Relaxed crystal structures

RbLaI4 (C2/c), relaxed in r2SCAN+rVV10:
{"group": "C2/c", "cell": {"a": 11.496, "b": 17.202, "c": 8.065, "beta": 116.87}, "sites": [["Rb", "4e", 0, 0.2506, 0.25], ["La", "4e", 0, 0.9275, 0.25], ["I", "8f", 0.1701, 0.0658, 0.193], ["I", "8f", 0.1909, 0.1937, 0.7287]]}

RbPbI3 (Pnma), relaxed in r2SCAN+rVV10:
{"group": "Pnma", "cell": {"a": 10.26, "b": 4.777, "c": 17.381}, "sites": [["Rb", "4c", 0.0867, 0.25, 0.1748], ["Pb", "4c", 0.334, 0.25, 0.9413], ["I", "4c", 0.1916, 0.25, 0.7848], ["I", "4c", 0.3425, 0.25, 0.5105], ["I", "4c", 0.4725, 0.25, 0.1163]]}

LaI4 (P-1), relaxed in r2SCAN+rVV10:
{"group": "P-1", "cell": {"a": 7.815, "b": 8.388, "c": 8.175, "alpha": 68, "beta": 69.69, "gamma": 62.85}, "sites": [["La", "2i", 0.1522, 0.1956, 0.0037], ["I", "2i", 0.0879, 0.5809, 0.6797], ["I", "2i", 0.1538, 0.0012, 0.7407], ["I", "2i", 0.3255, 0.4705, 0.115], ["I", "2i", 0.4174, 0.8592, 0.2592]]}

RbCu2I3 (Cmcm), relaxed in r2SCAN+rVV10:
{"group": "Cmcm", "cell": {"a": 11.063, "b": 13.662, "c": 5.301}, "sites": [["Rb", "4c", 0, 0.6961, 0.25], ["Cu", "8e", 0.1631, 0, 0], ["I", "4c", 0, 0.1104, 0.25], ["I", "8g", 0.2883, 0.8726, 0.25]]}

La2ICl5 (Pm), relaxed in r2SCAN+rVV10:
{"group": "Pm", "cell": {"a": 7.356, "b": 4.405, "c": 7.73, "beta": 116.06}, "sites": [["La", "1a", 0, 0, 0], ["La", "1b", 0.3414, 0.5, 0.6648], ["I", "1a", 0.4335, 0, 0.3978], ["Cl", "1a", 0.0668, 0, 0.6321], ["Cl", "1a", 0.5747, 0, 0.933], ["Cl", "1b", 0.2672, 0.5, 0.0016], ["Cl", "1b", 0.777, 0.5, 0.7494], ["Cl", "1b", 0.98, 0.5, 0.2509]]}

La2ICl5 (Cm), relaxed in r2SCAN+rVV10:
{"group": "Cm", "cell": {"a": 7.619, "b": 13.036, "c": 6.245, "beta": 113.23}, "sites": [["La", "4b", 0, 0.1712, 0], ["I", "2a", 0.2932, 0, 0.2989], ["Cl", "2a", 0.8206, 0, 0.7392], ["Cl", "4b", 0.2494, 0.3311, 0.2291], ["Cl", "4b", 0.2109, 0.1962, 0.7222]]}

Rb3Au3I8 (C2/c), relaxed in r2SCAN+rVV10:
{"group": "C2/c", "cell": {"a": 13.166, "b": 8.335, "c": 20.154, "beta": 100.38}, "sites": [["Rb", "4e", 0, 0.0316, 0.25], ["Rb", "8f", 0.189, 0.5023, 0.5811], ["Au", "4a", 0, 0, 0], ["Au", "8f", 0.1004, 0.4985, 0.801], ["I", "8f", 0.0279, 0.2837, 0.8729], ["I", "8f", 0.0639, 0.234, 0.426], ["I", "8f", 0.1911, 0.036, 0.0693], ["I", "8f", 0.2108, 0.2994, 0.2466]]}
